Relaxed structures from a DFT study of gaseous GeH3Br; name: bromogermane

They can include metastable forms and fragments. An ion may have rearranged or come apart. Learned potentials proposed many of the starting structures.

The neutral form of GeH3Br (1 Br, 1 Ge and 3 H atoms, singlet), relaxed in ωB97X-D3(BJ):
5
pbc="F F F"
Ge -0.107 0.15 0.045
H -1.56 -0.322 0.076
H 0.356 0.64 1.416
H 0.122 1.202 -1.038
Br 1.19 -1.67 -0.499

The cation of GeH3Br (1 Br, 1 Ge and 3 H atoms, charge +1, doublet), relaxed in ωB97X-D3(BJ):
5
pbc="F F F"
Ge -0.184 0.314 0.07
H -1.518 -0.412 -0.058
H 0.298 0.645 1.468
H 0.253 1.183 -1.092
Br 1.151 -1.731 -0.388

The anion of GeH3Br (1 Br, 1 Ge and 3 H atoms, charge -1, doublet), relaxed in ωB97X-D3(BJ):
5
pbc="F F F"
Ge 0.048 0.146 0.276
H -1.427 -0.346 0.167
H -0.021 1.13 1.539
H 0.214 1.148 -0.906
Br 1.187 -2.078 -1.075
